Relaxed structures from a DFT study of C at the Σ11 (113)[1-10] symmetric tilt grain boundary in fcc Ir

They can include metastable forms and reference structures, such as a clean host or a free molecule. Learned potentials proposed many of the starting structures, and made any amorphous part.

A periodic cell (CIr154), relaxed in r2SCAN with the first 21 atoms held:
155
Lattice="9.5158 -4.5086 0 0 9.0173 0 0 0 25.7641" pbc="T T T"
Ir 7.477 -2.276 0
Ir 0.68 2.233 0
Ir 3.399 2.233 0
Ir 6.117 2.233 0
Ir 8.836 2.233 0
Ir 2.039 6.741 0
Ir 4.758 6.741 0
Ir 2.039 0.203 1.291
Ir 4.758 0.203 1.291
Ir 7.477 0.203 1.291
Ir 0.68 4.712 1.291
Ir 3.399 4.712 1.291
Ir 6.117 4.712 1.291
Ir 8.836 4.712 1.291
Ir 2.039 0.203 24.473
Ir 4.758 0.203 24.473
Ir 7.477 0.203 24.473
Ir 0.68 4.712 24.473
Ir 3.399 4.712 24.473
Ir 6.117 4.712 24.473
Ir 8.836 4.712 24.473
Ir 6.12 -1.839 2.337
Ir 8.838 -1.838 2.34
Ir 2.041 2.67 2.339
Ir 4.76 2.67 2.339
Ir 7.478 2.67 2.338
Ir 0.681 7.179 2.339
Ir 3.401 7.179 2.339
Ir 6.118 0.621 3.549
Ir 7.473 5.13 3.549
Ir 0.678 0.622 3.552
Ir 3.398 0.622 3.552
Ir 8.836 0.622 3.55
Ir 2.038 5.131 3.552
Ir 4.756 5.131 3.55
Ir 4.758 -1.435 4.687
Ir 7.476 -1.435 4.687
Ir 0.679 3.074 4.688
Ir 3.398 3.074 4.688
Ir 6.116 3.074 4.687
Ir 8.834 3.073 4.686
Ir 2.038 7.582 4.685
Ir 8.837 -3.481 5.854
Ir 2.04 1.027 5.852
Ir 4.76 1.028 5.855
Ir 7.477 1.029 5.856
Ir 0.68 5.538 5.857
Ir 3.401 5.538 5.856
Ir 6.119 5.537 5.855
Ir 3.401 -1.023 7.003
Ir 6.122 -1.021 6.997
Ir 8.835 -1.018 7.005
Ir 2.038 3.488 7.004
Ir 4.757 3.49 7.005
Ir 7.469 3.489 6.998
Ir 0.675 7.994 7.003
Ir 7.474 -3.068 8.174
Ir 0.676 1.44 8.168
Ir 3.403 1.441 8.168
Ir 6.121 1.441 8.174
Ir 8.832 1.441 8.174
Ir 2.04 5.948 8.171
Ir 4.763 5.95 8.174
Ir 2.04 -0.624 9.28
Ir 4.762 -0.614 9.303
Ir 7.475 -0.616 9.318
Ir 0.676 3.897 9.314
Ir 3.404 3.897 9.314
Ir 6.121 3.893 9.319
Ir 8.835 3.894 9.303
Ir 2.037 1.876 10.437
Ir 6.115 -2.664 10.533
Ir 8.812 -2.657 10.505
Ir 7.476 1.845 10.534
Ir 4.778 1.851 10.504
Ir 0.673 6.348 10.52
Ir 3.403 6.347 10.52
Ir 0.664 -0.22 11.573
Ir 3.411 -0.222 11.572
Ir 6.108 -0.197 11.585
Ir 8.834 -0.196 11.587
Ir 2.038 4.328 11.579
Ir 4.757 4.312 11.587
Ir 7.485 4.312 11.586
Ir 4.772 -2.248 12.88
Ir 7.491 -2.23 12.881
C 2.04 0.683 12.882
Ir 0.676 2.291 12.88
Ir 3.408 2.29 12.881
Ir 6.108 2.278 12.881
Ir 8.828 2.26 12.88
Ir 2.042 6.711 12.88
Ir 0.67 -0.224 14.192
Ir 3.416 -0.222 14.191
Ir 6.112 -0.199 14.178
Ir 8.839 -0.198 14.177
Ir 2.042 4.326 14.185
Ir 4.762 4.309 14.176
Ir 7.488 4.309 14.178
Ir 6.117 -2.666 15.229
Ir 7.478 1.842 15.229
Ir 0.675 6.345 15.244
Ir 3.405 6.345 15.242
Ir 8.815 -2.659 15.258
Ir 4.781 1.849 15.258
Ir 2.04 1.874 15.326
Ir 7.476 -0.616 16.444
Ir 0.677 3.896 16.45
Ir 3.405 3.897 16.449
Ir 6.121 3.892 16.445
Ir 2.041 -0.625 16.483
Ir 4.762 -0.615 16.46
Ir 8.834 3.895 16.46
Ir 7.475 -3.068 17.589
Ir 0.676 1.44 17.595
Ir 3.403 1.44 17.595
Ir 6.121 1.44 17.589
Ir 8.832 1.441 17.589
Ir 2.04 5.947 17.592
Ir 4.763 5.95 17.589
Ir 3.403 -1.024 18.761
Ir 6.124 -1.022 18.765
Ir 8.837 -1.02 18.759
Ir 2.04 3.487 18.76
Ir 4.759 3.489 18.759
Ir 7.473 3.487 18.766
Ir 0.677 7.992 18.761
Ir 8.837 -3.481 19.909
Ir 2.041 1.027 19.911
Ir 4.761 1.027 19.908
Ir 7.478 1.028 19.907
Ir 0.681 5.537 19.907
Ir 3.401 5.537 19.907
Ir 6.119 5.537 19.907
Ir 4.762 -1.437 21.077
Ir 7.48 -1.436 21.077
Ir 0.682 3.073 21.076
Ir 3.401 3.072 21.075
Ir 6.119 3.072 21.076
Ir 8.837 3.072 21.078
Ir 2.042 7.58 21.078
Ir 0.681 0.62 22.212
Ir 3.4 0.621 22.212
Ir 6.12 0.62 22.215
Ir 8.838 0.621 22.213
Ir 2.041 5.129 22.212
Ir 4.758 5.13 22.214
Ir 7.476 5.129 22.215
Ir 6.12 -1.838 23.426
Ir 8.838 -1.838 23.424
Ir 2.041 2.671 23.425
Ir 4.76 2.67 23.424
Ir 7.478 2.671 23.426
Ir 0.681 7.179 23.425
Ir 3.401 7.179 23.425

A periodic cell (CIr154), relaxed in r2SCAN with the first 21 atoms held:
155
Lattice="9.5158 -4.5086 0 0 9.0173 0 0 0 25.7641" pbc="T T T"
Ir 7.477 -2.276 0
Ir 0.68 2.233 0
Ir 3.399 2.233 0
Ir 6.117 2.233 0
Ir 8.836 2.233 0
Ir 2.039 6.741 0
Ir 4.758 6.741 0
Ir 2.039 0.203 1.291
Ir 4.758 0.203 1.291
Ir 7.477 0.203 1.291
Ir 0.68 4.712 1.291
Ir 3.399 4.712 1.291
Ir 6.117 4.712 1.291
Ir 8.836 4.712 1.291
Ir 2.039 0.203 24.473
Ir 4.758 0.203 24.473
Ir 7.477 0.203 24.473
Ir 0.68 4.712 24.473
Ir 3.399 4.712 24.473
Ir 6.117 4.712 24.473
Ir 8.836 4.712 24.473
Ir 6.12 -1.838 2.338
Ir 8.838 -1.838 2.339
Ir 2.041 2.67 2.337
Ir 4.76 2.671 2.339
Ir 7.478 2.67 2.338
Ir 0.681 7.179 2.34
Ir 3.401 7.179 2.34
Ir 6.119 0.622 3.547
Ir 7.473 5.13 3.548
Ir 0.677 0.622 3.551
Ir 3.399 0.621 3.551
Ir 8.836 0.623 3.551
Ir 2.038 5.13 3.552
Ir 4.756 5.132 3.551
Ir 4.759 -1.435 4.688
Ir 7.476 -1.434 4.686
Ir 0.679 3.074 4.687
Ir 3.398 3.074 4.687
Ir 6.116 3.074 4.685
Ir 8.833 3.073 4.688
Ir 2.038 7.581 4.686
Ir 2.04 1.025 5.847
Ir 8.834 -3.48 5.852
Ir 4.763 1.029 5.852
Ir 7.479 1.031 5.855
Ir 0.681 5.537 5.857
Ir 3.4 5.537 5.857
Ir 6.118 5.539 5.855
Ir 3.403 -1.025 7.002
Ir 6.123 -1.019 7.002
Ir 8.832 -1.018 7.002
Ir 2.038 3.487 7
Ir 4.76 3.49 7.002
Ir 7.469 3.49 7.002
Ir 0.673 7.992 7.003
Ir 7.472 -3.068 8.174
Ir 0.663 1.431 8.153
Ir 3.416 1.431 8.152
Ir 6.124 1.441 8.174
Ir 8.834 1.44 8.175
Ir 2.039 5.947 8.172
Ir 4.762 5.949 8.176
Ir 2.04 -0.637 9.279
Ir 4.764 -0.617 9.31
Ir 7.477 -0.612 9.318
Ir 0.668 3.906 9.316
Ir 3.412 3.906 9.316
Ir 6.118 3.896 9.318
Ir 8.833 3.891 9.311
Ir 2.038 1.908 10.356
Ir 6.108 -2.668 10.54
Ir 8.796 -2.657 10.506
Ir 7.483 1.841 10.54
Ir 4.794 1.851 10.505
Ir 0.674 6.345 10.526
Ir 3.401 6.344 10.526
Ir 0.628 -0.253 11.599
Ir 3.447 -0.255 11.599
Ir 6.119 -0.193 11.592
Ir 8.837 -0.204 11.6
Ir 2.037 4.337 11.591
Ir 4.754 4.304 11.6
Ir 7.473 4.315 11.592
C 2.039 1.083 12.138
Ir 4.766 -2.237 12.898
Ir 7.481 -2.231 12.885
Ir 0.628 2.287 12.942
Ir 3.455 2.284 12.94
Ir 6.117 2.278 12.886
Ir 8.833 2.271 12.898
Ir 2.041 6.765 12.907
Ir 0.669 -0.224 14.222
Ir 3.415 -0.223 14.222
Ir 6.12 -0.195 14.181
Ir 8.831 -0.178 14.191
Ir 2.041 4.33 14.19
Ir 4.768 4.33 14.19
Ir 7.478 4.313 14.181
Ir 6.125 -2.654 15.243
Ir 7.469 1.855 15.242
Ir 0.677 6.344 15.247
Ir 3.401 6.344 15.247
Ir 8.827 -2.661 15.258
Ir 2.04 1.844 15.274
Ir 4.768 1.848 15.258
Ir 2.041 -0.619 16.465
Ir 4.765 -0.615 16.461
Ir 7.476 -0.611 16.452
Ir 0.679 3.893 16.454
Ir 3.402 3.893 16.454
Ir 6.121 3.898 16.452
Ir 8.831 3.894 16.46
Ir 7.476 -3.063 17.592
Ir 0.677 1.441 17.596
Ir 3.402 1.441 17.596
Ir 6.119 1.446 17.591
Ir 8.834 1.443 17.593
Ir 2.039 5.95 17.595
Ir 4.761 5.952 17.593
Ir 3.4 -1.021 18.764
Ir 6.119 -1.019 18.762
Ir 8.837 -1.02 18.76
Ir 2.04 3.488 18.759
Ir 4.759 3.489 18.76
Ir 7.477 3.488 18.762
Ir 0.68 7.996 18.763
Ir 8.837 -3.481 19.91
Ir 2.041 1.029 19.909
Ir 4.761 1.028 19.91
Ir 7.478 1.028 19.912
Ir 0.681 5.538 19.908
Ir 3.401 5.538 19.908
Ir 6.119 5.537 19.911
Ir 4.762 -1.436 21.079
Ir 7.48 -1.435 21.079
Ir 0.682 3.073 21.077
Ir 3.401 3.073 21.077
Ir 6.118 3.073 21.079
Ir 8.837 3.072 21.079
Ir 2.041 7.582 21.078
Ir 0.68 0.621 22.213
Ir 3.4 0.622 22.213
Ir 6.118 0.621 22.215
Ir 8.839 0.621 22.214
Ir 2.04 5.13 22.212
Ir 4.758 5.13 22.215
Ir 7.477 5.129 22.214
Ir 6.119 -1.838 23.426
Ir 8.838 -1.838 23.427
Ir 2.041 2.67 23.425
Ir 4.759 2.67 23.427
Ir 7.478 2.671 23.426
Ir 0.682 7.179 23.426
Ir 3.4 7.18 23.425

A periodic cell (CIr154), relaxed in r2SCAN with the first 21 atoms held:
155
Lattice="9.5158 -4.5086 0 0 9.0173 0 0 0 25.7641" pbc="T T T"
Ir 7.477 -2.276 0
Ir 0.68 2.233 0
Ir 3.399 2.233 0
Ir 6.117 2.233 0
Ir 8.836 2.233 0
Ir 2.039 6.741 0
Ir 4.758 6.741 0
Ir 2.039 0.203 1.291
Ir 4.758 0.203 1.291
Ir 7.477 0.203 1.291
Ir 0.68 4.712 1.291
Ir 3.399 4.712 1.291
Ir 6.117 4.712 1.291
Ir 8.836 4.712 1.291
Ir 2.039 0.203 24.473
Ir 4.758 0.203 24.473
Ir 7.477 0.203 24.473
Ir 0.68 4.712 24.473
Ir 3.399 4.712 24.473
Ir 6.117 4.712 24.473
Ir 8.836 4.712 24.473
Ir 6.119 -1.839 2.337
Ir 8.839 -1.838 2.339
Ir 2.041 2.67 2.338
Ir 4.761 2.67 2.336
Ir 7.479 2.67 2.34
Ir 0.682 7.179 2.339
Ir 3.401 7.179 2.34
Ir 3.396 0.623 3.55
Ir 6.116 0.621 3.549
Ir 4.757 5.13 3.549
Ir 7.476 5.131 3.55
Ir 0.678 0.623 3.551
Ir 8.836 0.622 3.552
Ir 2.037 5.132 3.553
Ir 4.756 -1.436 4.682
Ir 7.477 -1.434 4.686
Ir 0.679 3.074 4.688
Ir 3.396 3.074 4.686
Ir 6.117 3.073 4.682
Ir 8.836 3.075 4.687
Ir 2.037 7.583 4.687
Ir 8.837 -3.479 5.855
Ir 2.04 1.028 5.855
Ir 4.759 1.028 5.852
Ir 7.478 1.029 5.855
Ir 0.681 5.537 5.856
Ir 3.4 5.537 5.855
Ir 6.119 5.538 5.854
Ir 3.397 -1.019 7.002
Ir 6.108 -1.021 6.992
Ir 8.832 -1.021 7.01
Ir 2.041 3.487 7.009
Ir 4.766 3.488 6.99
Ir 7.475 3.491 7.001
Ir 0.678 7.997 7.006
Ir 7.473 -3.064 8.169
Ir 0.681 1.439 8.175
Ir 3.404 1.445 8.168
Ir 6.116 1.444 8.171
Ir 8.834 1.443 8.175
Ir 2.042 5.952 8.175
Ir 4.76 5.953 8.171
Ir 2.043 -0.617 9.309
Ir 4.758 -0.612 9.312
Ir 7.467 -0.616 9.297
Ir 0.68 3.882 9.295
Ir 3.41 3.892 9.297
Ir 6.118 3.897 9.312
Ir 8.834 3.893 9.309
Ir 6.122 -2.66 10.528
Ir 8.83 -2.67 10.516
Ir 2.042 1.837 10.512
Ir 4.751 1.848 10.527
Ir 7.453 1.866 10.512
Ir 0.678 6.357 10.501
Ir 3.418 6.374 10.513
Ir 0.678 -0.245 11.56
Ir 3.402 -0.194 11.585
Ir 6.116 -0.192 11.583
Ir 8.755 -0.151 11.552
Ir 4.758 4.316 11.582
Ir 7.471 4.314 11.585
Ir 2.116 4.356 11.551
Ir 7.463 -2.259 12.88
Ir 4.763 -2.222 12.881
Ir 0.691 1.977 12.883
Ir 3.421 2.25 12.88
Ir 6.118 2.288 12.881
Ir 8.827 2.31 12.879
C 0.678 3.936 12.88
Ir 2.053 6.819 12.88
Ir 0.682 -0.248 14.204
Ir 3.406 -0.197 14.179
Ir 6.119 -0.194 14.182
Ir 8.76 -0.155 14.213
Ir 4.76 4.314 14.181
Ir 7.476 4.312 14.179
Ir 2.119 4.353 14.21
Ir 6.124 -2.663 15.234
Ir 8.832 -2.673 15.249
Ir 4.753 1.846 15.235
Ir 3.42 6.372 15.25
Ir 2.045 1.834 15.251
Ir 7.457 1.863 15.25
Ir 0.68 6.353 15.262
Ir 2.044 -0.617 16.454
Ir 4.759 -0.614 16.452
Ir 7.467 -0.616 16.467
Ir 0.681 3.881 16.469
Ir 3.411 3.892 16.466
Ir 6.119 3.896 16.451
Ir 8.834 3.893 16.455
Ir 7.472 -3.065 17.594
Ir 0.68 1.438 17.588
Ir 3.403 1.444 17.595
Ir 6.116 1.444 17.592
Ir 8.834 1.443 17.589
Ir 2.042 5.951 17.588
Ir 4.76 5.952 17.592
Ir 3.4 -1.02 18.763
Ir 6.11 -1.022 18.773
Ir 8.835 -1.023 18.754
Ir 2.042 3.486 18.754
Ir 4.767 3.486 18.772
Ir 7.477 3.488 18.762
Ir 0.681 7.996 18.758
Ir 8.839 -3.481 19.908
Ir 2.041 1.028 19.908
Ir 4.76 1.028 19.911
Ir 7.478 1.028 19.908
Ir 0.682 5.536 19.907
Ir 3.4 5.536 19.908
Ir 6.12 5.536 19.909
Ir 4.759 -1.437 21.081
Ir 7.48 -1.436 21.078
Ir 0.683 3.072 21.077
Ir 3.4 3.073 21.077
Ir 6.121 3.071 21.082
Ir 8.839 3.073 21.077
Ir 2.041 7.582 21.076
Ir 0.681 0.621 22.212
Ir 3.399 0.621 22.214
Ir 6.118 0.62 22.214
Ir 8.838 0.621 22.211
Ir 2.04 5.13 22.212
Ir 4.759 5.129 22.214
Ir 7.478 5.13 22.214
Ir 6.119 -1.838 23.427
Ir 8.838 -1.838 23.426
Ir 2.041 2.671 23.425
Ir 4.76 2.67 23.427
Ir 7.479 2.67 23.425
Ir 0.682 7.179 23.425
Ir 3.401 7.179 23.425

A periodic cell (CIr154), relaxed in r2SCAN with the first 21 atoms held:
155
Lattice="9.5158 -4.5086 0 0 9.0173 0 0 0 25.7641" pbc="T T T"
Ir 7.477 -2.276 0
Ir 0.68 2.233 0
Ir 3.399 2.233 0
Ir 6.117 2.233 0
Ir 8.836 2.233 0
Ir 2.039 6.741 0
Ir 4.758 6.741 0
Ir 2.039 0.203 1.291
Ir 4.758 0.203 1.291
Ir 7.477 0.203 1.291
Ir 0.68 4.712 1.291
Ir 3.399 4.712 1.291
Ir 6.117 4.712 1.291
Ir 8.836 4.712 1.291
Ir 2.039 0.203 24.473
Ir 4.758 0.203 24.473
Ir 7.477 0.203 24.473
Ir 0.68 4.712 24.473
Ir 3.399 4.712 24.473
Ir 6.117 4.712 24.473
Ir 8.836 4.712 24.473
Ir 6.118 -1.837 2.338
Ir 8.837 -1.838 2.338
Ir 2.042 2.671 2.339
Ir 4.761 2.671 2.337
Ir 7.478 2.671 2.339
Ir 0.681 7.179 2.338
Ir 3.401 7.181 2.339
Ir 0.678 0.622 3.55
Ir 6.117 0.624 3.549
Ir 4.756 5.133 3.549
Ir 3.399 0.624 3.55
Ir 8.835 0.625 3.552
Ir 2.038 5.134 3.552
Ir 7.474 5.132 3.551
Ir 4.758 -1.431 4.688
Ir 7.477 -1.431 4.689
Ir 0.678 3.074 4.68
Ir 3.397 3.079 4.688
Ir 6.115 3.078 4.689
Ir 8.835 3.076 4.687
Ir 2.039 7.584 4.687
Ir 8.833 -3.481 5.85
Ir 2.044 1.028 5.849
Ir 4.761 1.033 5.855
Ir 7.476 1.032 5.853
Ir 0.681 5.54 5.855
Ir 3.401 5.541 5.853
Ir 6.116 5.543 5.855
Ir 3.398 -1.019 7.002
Ir 6.112 -1.015 7.001
Ir 8.829 -1.024 6.999
Ir 2.044 3.484 6.998
Ir 4.761 3.494 7.001
Ir 7.475 3.49 7.002
Ir 0.678 7.994 7.005
Ir 0.68 1.425 8.139
Ir 7.47 -3.063 8.166
Ir 3.405 1.445 8.165
Ir 6.117 1.451 8.174
Ir 8.829 1.45 8.174
Ir 2.048 5.959 8.176
Ir 4.759 5.96 8.174
Ir 0.68 3.936 9.235
Ir 2.043 -0.614 9.318
Ir 4.756 -0.613 9.321
Ir 7.442 -0.604 9.301
Ir 3.434 3.905 9.301
Ir 6.12 3.895 9.321
Ir 8.833 3.894 9.317
Ir 6.11 -2.658 10.539
Ir 8.761 -2.725 10.492
Ir 2.111 1.784 10.492
Ir 4.761 1.851 10.539
Ir 7.463 1.851 10.521
Ir 0.678 6.389 10.515
Ir 3.408 6.359 10.521
C 0.676 3.081 11.106
Ir 0.678 -0.227 11.606
Ir 3.405 -0.201 11.604
Ir 6.11 -0.196 11.599
Ir 4.762 4.312 11.6
Ir 7.468 4.307 11.604
Ir 8.765 -0.112 11.659
Ir 2.104 4.396 11.659
Ir 4.759 -2.228 12.888
Ir 7.45 -2.244 12.915
Ir 3.431 2.264 12.915
Ir 6.12 2.281 12.888
Ir 8.838 2.292 12.893
Ir 2.042 6.801 12.893
Ir 0.683 2.218 12.998
Ir 0.682 -0.193 14.19
Ir 3.403 -0.205 14.187
Ir 6.117 -0.205 14.187
Ir 8.83 -0.202 14.219
Ir 2.049 4.307 14.218
Ir 4.762 4.305 14.187
Ir 7.476 4.303 14.187
Ir 6.115 -2.671 15.245
Ir 4.761 1.837 15.244
Ir 7.474 1.839 15.241
Ir 3.402 6.348 15.241
Ir 0.68 6.352 15.24
Ir 8.825 -2.674 15.261
Ir 2.051 1.835 15.262
Ir 2.043 -0.621 16.454
Ir 4.76 -0.619 16.454
Ir 7.475 -0.62 16.462
Ir 0.681 3.887 16.461
Ir 3.402 3.889 16.461
Ir 6.117 3.889 16.454
Ir 8.835 3.888 16.454
Ir 7.473 -3.071 17.596
Ir 0.68 1.436 17.597
Ir 3.403 1.437 17.596
Ir 6.117 1.439 17.591
Ir 8.836 1.439 17.59
Ir 2.04 5.948 17.59
Ir 4.758 5.947 17.591
Ir 3.4 -1.025 18.76
Ir 6.117 -1.025 18.763
Ir 8.836 -1.026 18.764
Ir 2.041 3.484 18.763
Ir 4.76 3.484 18.763
Ir 7.478 3.483 18.76
Ir 0.68 7.991 18.758
Ir 8.836 -3.484 19.909
Ir 2.042 1.024 19.91
Ir 4.762 1.025 19.911
Ir 7.479 1.025 19.91
Ir 0.681 5.534 19.908
Ir 3.399 5.533 19.91
Ir 6.116 5.533 19.911
Ir 4.759 -1.439 21.079
Ir 7.477 -1.439 21.08
Ir 0.682 3.069 21.078
Ir 3.402 3.07 21.08
Ir 6.121 3.07 21.079
Ir 8.838 3.07 21.078
Ir 2.041 7.579 21.077
Ir 0.681 0.62 22.213
Ir 3.399 0.619 22.214
Ir 6.119 0.619 22.215
Ir 8.838 0.619 22.213
Ir 2.039 5.127 22.213
Ir 4.758 5.127 22.214
Ir 7.478 5.128 22.214
Ir 6.119 -1.839 23.427
Ir 8.838 -1.838 23.426
Ir 2.041 2.669 23.427
Ir 4.76 2.67 23.426
Ir 7.478 2.669 23.427
Ir 0.681 7.178 23.426
Ir 3.4 7.178 23.426

A periodic cell (CIr154), relaxed in r2SCAN with the first 21 atoms held:
155
Lattice="9.5158 -4.5086 0 0 9.0173 0 0 0 25.7641" pbc="T T T"
Ir 7.477 -2.276 0
Ir 0.68 2.233 0
Ir 3.399 2.233 0
Ir 6.117 2.233 0
Ir 8.836 2.233 0
Ir 2.039 6.741 0
Ir 4.758 6.741 0
Ir 2.039 0.203 1.291
Ir 4.758 0.203 1.291
Ir 7.477 0.203 1.291
Ir 0.68 4.712 1.291
Ir 3.399 4.712 1.291
Ir 6.117 4.712 1.291
Ir 8.836 4.712 1.291
Ir 2.039 0.203 24.473
Ir 4.758 0.203 24.473
Ir 7.477 0.203 24.473
Ir 0.68 4.712 24.473
Ir 3.399 4.712 24.473
Ir 6.117 4.712 24.473
Ir 8.836 4.712 24.473
Ir 6.121 -1.838 2.339
Ir 8.839 -1.838 2.335
Ir 2.042 2.671 2.339
Ir 4.76 2.671 2.339
Ir 7.478 2.67 2.335
Ir 0.68 7.179 2.339
Ir 3.401 7.178 2.339
Ir 3.397 0.619 3.548
Ir 0.679 0.623 3.551
Ir 6.116 0.622 3.551
Ir 8.835 0.626 3.551
Ir 2.038 5.13 3.552
Ir 4.757 5.13 3.552
Ir 7.476 5.134 3.552
Ir 4.762 -1.438 4.684
Ir 7.478 -1.433 4.69
Ir 0.676 3.075 4.685
Ir 3.398 3.072 4.685
Ir 6.119 3.075 4.684
Ir 8.833 3.076 4.69
Ir 2.033 7.579 4.684
Ir 2.032 1.02 5.846
Ir 4.768 1.02 5.846
Ir 8.833 -3.481 5.854
Ir 7.483 1.028 5.854
Ir 0.681 5.534 5.855
Ir 3.4 5.532 5.854
Ir 6.119 5.534 5.854
Ir 3.397 -1.046 6.983
Ir 6.121 -1.025 7.006
Ir 8.835 -1.016 7.005
Ir 2.027 3.495 7.008
Ir 4.767 3.495 7.009
Ir 7.475 3.492 7.006
Ir 0.674 7.993 7.006
Ir 3.399 1.487 8.077
Ir 7.474 -3.073 8.186
Ir 6.151 1.449 8.165
Ir 8.84 1.436 8.186
Ir 0.647 1.45 8.165
Ir 2.038 5.939 8.177
Ir 4.76 5.938 8.177
Ir 1.967 -0.678 9.303
Ir 4.832 -0.679 9.302
Ir 7.49 -0.618 9.325
Ir 0.672 3.894 9.324
Ir 3.399 3.918 9.323
Ir 6.127 3.893 9.325
Ir 8.826 3.891 9.325
C 3.4 0.661 9.913
Ir 8.823 -2.677 10.549
Ir 7.486 1.832 10.55
Ir 3.397 6.301 10.55
Ir 6.125 -2.668 10.551
Ir 1.959 1.913 10.589
Ir 4.836 1.914 10.588
Ir 0.67 6.35 10.551
Ir 0.642 -0.213 11.625
Ir 6.152 -0.213 11.625
Ir 8.837 -0.201 11.604
Ir 2.032 4.319 11.614
Ir 4.763 4.32 11.615
Ir 7.475 4.308 11.604
Ir 3.397 -0.296 11.687
Ir 4.766 -2.24 12.903
Ir 7.477 -2.236 12.904
Ir 0.677 2.276 12.91
Ir 3.401 2.309 12.949
Ir 6.125 2.276 12.908
Ir 8.84 2.272 12.904
Ir 2.036 6.777 12.904
Ir 0.682 -0.197 14.196
Ir 3.401 -0.172 14.222
Ir 6.12 -0.197 14.196
Ir 8.839 -0.201 14.187
Ir 2.041 4.321 14.192
Ir 4.762 4.321 14.193
Ir 7.479 4.308 14.188
Ir 6.121 -2.665 15.246
Ir 8.832 -2.666 15.244
Ir 7.483 1.843 15.245
Ir 0.678 6.352 15.246
Ir 2.034 1.849 15.252
Ir 4.765 1.849 15.252
Ir 3.399 6.354 15.252
Ir 2.037 -0.616 16.458
Ir 4.762 -0.616 16.458
Ir 7.481 -0.613 16.457
Ir 0.681 3.896 16.456
Ir 3.4 3.894 16.46
Ir 6.12 3.896 16.456
Ir 8.835 3.896 16.457
Ir 7.477 -3.064 17.595
Ir 0.678 1.444 17.594
Ir 3.399 1.444 17.595
Ir 6.12 1.444 17.593
Ir 8.837 1.445 17.594
Ir 2.039 5.954 17.593
Ir 4.759 5.953 17.593
Ir 3.4 -1.02 18.762
Ir 6.119 -1.02 18.763
Ir 8.837 -1.019 18.762
Ir 2.04 3.488 18.761
Ir 4.759 3.488 18.761
Ir 7.478 3.489 18.762
Ir 0.679 7.997 18.764
Ir 8.837 -3.48 19.912
Ir 2.041 1.028 19.909
Ir 4.76 1.028 19.91
Ir 7.479 1.028 19.912
Ir 0.682 5.537 19.91
Ir 3.401 5.537 19.91
Ir 6.119 5.538 19.91
Ir 4.76 -1.435 21.079
Ir 7.48 -1.436 21.08
Ir 0.683 3.073 21.078
Ir 3.401 3.073 21.079
Ir 6.119 3.073 21.078
Ir 8.837 3.073 21.079
Ir 2.041 7.582 21.079
Ir 0.681 0.621 22.213
Ir 3.4 0.621 22.213
Ir 6.118 0.621 22.213
Ir 8.838 0.621 22.215
Ir 2.04 5.13 22.212
Ir 4.759 5.13 22.212
Ir 7.477 5.13 22.215
Ir 6.119 -1.838 23.426
Ir 8.838 -1.838 23.427
Ir 2.041 2.67 23.427
Ir 4.76 2.67 23.427
Ir 7.478 2.671 23.427
Ir 0.682 7.18 23.427
Ir 3.4 7.179 23.427
